Relaxed structures: Fm-3m RbF(100) on Pnma Sb2S3(100)

8 cells of RbF(100) on 3 of Sb2S3(100), with [010] along [001]; the film is strained by +3.0% and +0.4% in the plane and −0.4% along its normal. The learned potential PET-MAD placed the film on the substrate, for up to three pairs of terminations. DFT then relaxed up to 6 Å on each side of the interface, with the rest of the substrate held and the rest of the film rigid, and the same atoms of each slab alone.

The interface (56 F, 56 Rb, 72 S and 48 Sb atoms), relaxed in r2SCAN+rVV10:
232
Lattice="0 11.2201 0 -11.5166 0 0 0 0 56" pbc="T T F"
S -10.566 2.081 7.334
S -6.727 2.081 7.334
S -2.888 2.081 7.334
Sb -8.645 0.428 8.023
Sb -4.806 0.428 8.023
Sb -0.967 0.428 8.023
S -8.645 4.945 8.075
S -4.807 4.945 8.075
S -0.968 4.945 8.075
S -10.561 9.772 9.15
S -6.722 9.772 9.15
S -2.883 9.772 9.15
Sb -10.565 3.829 9.262
Sb -6.726 3.829 9.262
Sb -2.887 3.829 9.262
Sb -8.642 7.598 10.011
Sb -4.803 7.598 10.011
Sb -0.964 7.598 10.011
S -8.642 1.307 10.294
S -4.803 1.307 10.294
S -0.964 1.307 10.294
S -10.562 6.249 11.045
S -6.724 6.249 11.045
S -2.885 6.249 11.045
Sb -10.568 10.801 11.386
Sb -6.729 10.801 11.386
Sb -2.89 10.801 11.386
S -8.643 9.023 12.062
S -4.805 9.023 12.062
S -0.966 9.023 12.062
S -10.557 3.47 13.064
S -6.718 3.47 13.064
S -2.879 3.47 13.064
Sb -8.637 5.224 13.717
Sb -4.799 5.224 13.717
Sb -0.96 5.224 13.717
S -8.637 0.681 13.988
S -4.799 0.681 13.988
S -0.96 0.681 13.988
S -10.557 6.979 14.837
S -6.718 6.979 14.837
S -2.879 6.979 14.837
Sb -10.557 1.948 15.082
Sb -6.718 1.948 15.082
Sb -2.879 1.948 15.082
Sb -8.637 9.272 15.737
Sb -4.799 9.272 15.737
Sb -0.96 9.272 15.737
S -8.637 4.241 15.982
S -4.799 4.241 15.982
S -0.96 4.241 15.982
S -10.557 10.539 16.831
S -6.718 10.539 16.831
S -2.879 10.539 16.831
Sb -10.557 5.997 17.103
Sb -6.718 5.997 17.103
Sb -2.879 5.997 17.103
S -8.637 7.751 17.755
S -4.799 7.751 17.755
S -0.96 7.751 17.755
S -10.557 2.14 18.786
S -6.718 2.14 18.786
S -2.879 2.14 18.786
Sb -8.637 0.387 19.438
Sb -4.799 0.387 19.438
Sb -0.96 0.387 19.438
S -8.637 4.929 19.71
S -4.799 4.929 19.71
S -0.96 4.929 19.71
S -10.557 9.851 20.558
S -6.718 9.851 20.558
S -2.879 9.851 20.558
Sb -10.557 3.662 20.803
Sb -6.718 3.662 20.803
Sb -2.879 3.662 20.803
Sb -8.637 7.558 21.459
Sb -4.799 7.558 21.459
Sb -0.96 7.558 21.459
S -8.637 1.369 21.704
S -4.799 1.369 21.704
S -0.96 1.369 21.704
S -10.557 6.291 22.552
S -6.718 6.291 22.552
S -2.879 6.291 22.552
Sb -10.557 10.834 22.824
Sb -6.718 10.834 22.824
Sb -2.879 10.834 22.824
S -8.637 9.08 23.477
S -4.799 9.08 23.477
S -0.96 9.08 23.477
S -6.67 3.43 24.462
S -2.917 3.429 24.462
S -10.551 3.471 24.493
Sb -4.792 5.123 25.041
Sb -8.702 5.316 25.221
Sb -0.882 5.317 25.222
S -4.794 0.607 25.462
S -8.636 0.684 25.486
S -0.951 0.685 25.487
S -6.757 6.997 26.232
S -2.83 6.996 26.233
S -10.551 6.882 26.34
Sb -6.713 1.982 26.489
Sb -2.874 1.983 26.491
Sb -10.551 2.067 26.531
Sb -4.793 9.41 27.201
Sb -8.654 9.457 27.242
Sb -0.932 9.458 27.241
S -8.563 4.146 27.379
S -1.022 4.144 27.379
S -4.793 4.275 27.395
Sb -6.699 5.99 28.426
Sb -2.888 5.995 28.43
S -6.713 10.543 28.418
S -2.874 10.543 28.42
S -10.552 10.63 28.437
Sb -10.552 6.181 28.925
S -4.794 7.684 29.108
S -8.644 7.787 29.214
S -0.943 7.789 29.214
F -10.549 6.279 31.148
Rb -10.539 9.301 31.847
Rb -7.635 0.745 31.855
Rb -1.921 0.743 31.855
Rb -10.537 3.458 31.88
Rb -4.777 3.545 31.917
F -10.537 0.786 32.031
F -4.779 0.82 32.042
F -7.685 3.632 31.974
F -1.873 3.629 31.975
Rb -4.778 9.288 31.985
F -4.778 6.314 32.082
Rb -7.509 6.435 32.077
Rb -2.046 6.431 32.081
F -7.663 9.203 32.152
F -1.897 9.201 32.153
Rb -10.534 0.767 34.739
F -7.661 0.796 34.707
F -1.891 0.794 34.708
F -10.535 3.628 34.664
Rb -7.647 3.559 34.723
F -4.776 3.596 34.712
Rb -1.905 3.558 34.724
F -10.535 9.146 34.696
Rb -4.776 0.781 34.752
Rb -10.534 6.394 34.77
F -7.711 6.382 34.765
Rb -4.776 6.393 34.796
F -1.841 6.381 34.767
Rb -7.657 9.231 34.797
F -4.777 9.183 34.763
Rb -1.896 9.23 34.798
F -10.532 0.78 37.53
Rb -7.653 0.78 37.53
F -4.774 0.78 37.53
Rb -1.894 0.78 37.53
Rb -10.532 3.585 37.53
F -7.653 3.585 37.53
Rb -4.774 3.585 37.53
F -1.894 3.585 37.53
F -10.532 6.391 37.53
Rb -7.653 6.391 37.53
F -4.774 6.391 37.53
Rb -1.894 6.391 37.53
Rb -10.532 9.195 37.53
F -7.653 9.195 37.53
Rb -4.774 9.195 37.53
F -1.894 9.195 37.53
Rb -10.532 0.78 40.312
F -7.653 0.78 40.312
Rb -4.774 0.78 40.312
F -1.894 0.78 40.312
F -10.532 3.585 40.312
Rb -7.653 3.585 40.312
F -4.774 3.585 40.312
Rb -1.894 3.585 40.312
Rb -10.532 6.391 40.312
F -7.653 6.391 40.312
Rb -4.774 6.391 40.312
F -1.894 6.391 40.312
F -10.532 9.195 40.312
Rb -7.653 9.195 40.312
F -4.774 9.195 40.312
Rb -1.894 9.195 40.312
F -10.532 0.78 43.094
Rb -7.653 0.78 43.094
F -4.774 0.78 43.094
Rb -1.894 0.78 43.094
Rb -10.532 3.585 43.094
F -7.653 3.585 43.094
Rb -4.774 3.585 43.094
F -1.894 3.585 43.094
F -10.532 6.391 43.094
Rb -7.653 6.391 43.094
F -4.774 6.391 43.094
Rb -1.894 6.391 43.094
Rb -10.532 9.195 43.094
F -7.653 9.195 43.094
Rb -4.774 9.195 43.094
F -1.894 9.195 43.094
Rb -10.521 0.789 45.875
F -7.658 0.783 45.904
Rb -4.763 0.789 45.875
F -1.899 0.783 45.904
F -10.537 3.588 45.904
Rb -7.642 3.594 45.875
F -4.779 3.588 45.904
Rb -1.884 3.594 45.875
Rb -10.521 6.399 45.875
F -7.658 6.393 45.904
Rb -4.763 6.399 45.875
F -1.899 6.393 45.904
F -10.537 9.198 45.904
Rb -7.642 9.204 45.875
F -4.779 9.198 45.904
Rb -1.884 9.204 45.875
F -10.533 0.779 48.612
F -4.775 0.779 48.612
F -7.654 3.584 48.612
F -1.896 3.584 48.612
F -10.533 6.389 48.612
F -4.775 6.389 48.612
F -7.654 9.194 48.612
F -1.896 9.194 48.612
Rb -7.653 0.781 48.661
Rb -1.895 0.781 48.661
Rb -10.532 3.586 48.661
Rb -4.774 3.586 48.661
Rb -7.653 6.391 48.661
Rb -1.895 6.391 48.661
Rb -10.532 9.196 48.661
Rb -4.774 9.196 48.661

The strained slab of Fm-3m RbF(100) alone (56 F and 56 Rb atoms), relaxed in r2SCAN+rVV10:
112
Lattice="0 11.2201 0 -11.5166 0 0 0 0 30.24" pbc="T T F"
F -10.529 0.778 6.821
Rb -7.649 0.778 6.77
F -4.771 0.778 6.821
Rb -1.891 0.778 6.77
Rb -10.528 3.583 6.77
F -7.65 3.583 6.821
Rb -4.77 3.583 6.77
F -1.892 3.583 6.821
F -10.529 6.388 6.821
Rb -7.649 6.388 6.77
F -4.771 6.388 6.821
Rb -1.891 6.388 6.77
Rb -10.528 9.193 6.77
F -7.65 9.193 6.821
Rb -4.77 9.193 6.77
F -1.892 9.193 6.821
F -7.65 0.779 9.533
F -1.892 0.779 9.533
F -10.53 3.584 9.533
F -4.771 3.584 9.533
F -7.65 6.389 9.533
F -1.892 6.389 9.533
F -10.53 9.194 9.533
F -4.771 9.194 9.533
Rb -10.527 0.778 9.563
Rb -4.769 0.778 9.563
Rb -7.648 3.583 9.563
Rb -1.89 3.583 9.563
Rb -10.527 6.388 9.563
Rb -4.769 6.388 9.563
Rb -7.648 9.193 9.563
Rb -1.89 9.193 9.563
F -10.527 0.777 12.34
Rb -7.647 0.777 12.34
F -4.768 0.777 12.34
Rb -1.889 0.777 12.34
Rb -10.527 3.583 12.34
F -7.647 3.583 12.34
Rb -4.768 3.583 12.34
F -1.889 3.583 12.34
F -10.527 6.388 12.34
Rb -7.647 6.388 12.34
F -4.768 6.388 12.34
Rb -1.889 6.388 12.34
Rb -10.527 9.193 12.34
F -7.647 9.193 12.34
Rb -4.768 9.193 12.34
F -1.889 9.193 12.34
Rb -10.527 0.777 15.122
F -7.647 0.777 15.122
Rb -4.768 0.777 15.122
F -1.889 0.777 15.122
F -10.527 3.583 15.122
Rb -7.647 3.583 15.122
F -4.768 3.583 15.122
Rb -1.889 3.583 15.122
Rb -10.527 6.388 15.122
F -7.647 6.388 15.122
Rb -4.768 6.388 15.122
F -1.889 6.388 15.122
F -10.527 9.193 15.122
Rb -7.647 9.193 15.122
F -4.768 9.193 15.122
Rb -1.889 9.193 15.122
F -10.527 0.777 17.904
Rb -7.647 0.777 17.904
F -4.768 0.777 17.904
Rb -1.889 0.777 17.904
Rb -10.527 3.583 17.904
F -7.647 3.583 17.904
Rb -4.768 3.583 17.904
F -1.889 3.583 17.904
F -10.527 6.388 17.904
Rb -7.647 6.388 17.904
F -4.768 6.388 17.904
Rb -1.889 6.388 17.904
Rb -10.527 9.193 17.904
F -7.647 9.193 17.904
Rb -4.768 9.193 17.904
F -1.889 9.193 17.904
Rb -10.516 0.786 20.684
F -7.652 0.78 20.713
Rb -4.758 0.786 20.684
F -1.894 0.78 20.713
F -10.532 3.586 20.713
Rb -7.637 3.591 20.684
F -4.773 3.586 20.713
Rb -1.879 3.591 20.684
Rb -10.516 6.396 20.684
F -7.652 6.391 20.713
Rb -4.758 6.396 20.684
F -1.894 6.391 20.713
F -10.532 9.195 20.713
Rb -7.637 9.201 20.684
F -4.773 9.195 20.713
Rb -1.879 9.201 20.684
F -10.528 0.776 23.421
F -4.77 0.776 23.421
F -7.649 3.581 23.421
F -1.891 3.581 23.421
F -10.528 6.386 23.421
F -4.77 6.386 23.421
F -7.649 9.191 23.421
F -1.891 9.191 23.421
Rb -7.648 0.778 23.471
Rb -1.89 0.778 23.471
Rb -10.527 3.583 23.471
Rb -4.769 3.583 23.471
Rb -7.648 6.388 23.471
Rb -1.89 6.388 23.471
Rb -10.527 9.193 23.471
Rb -4.769 9.193 23.471
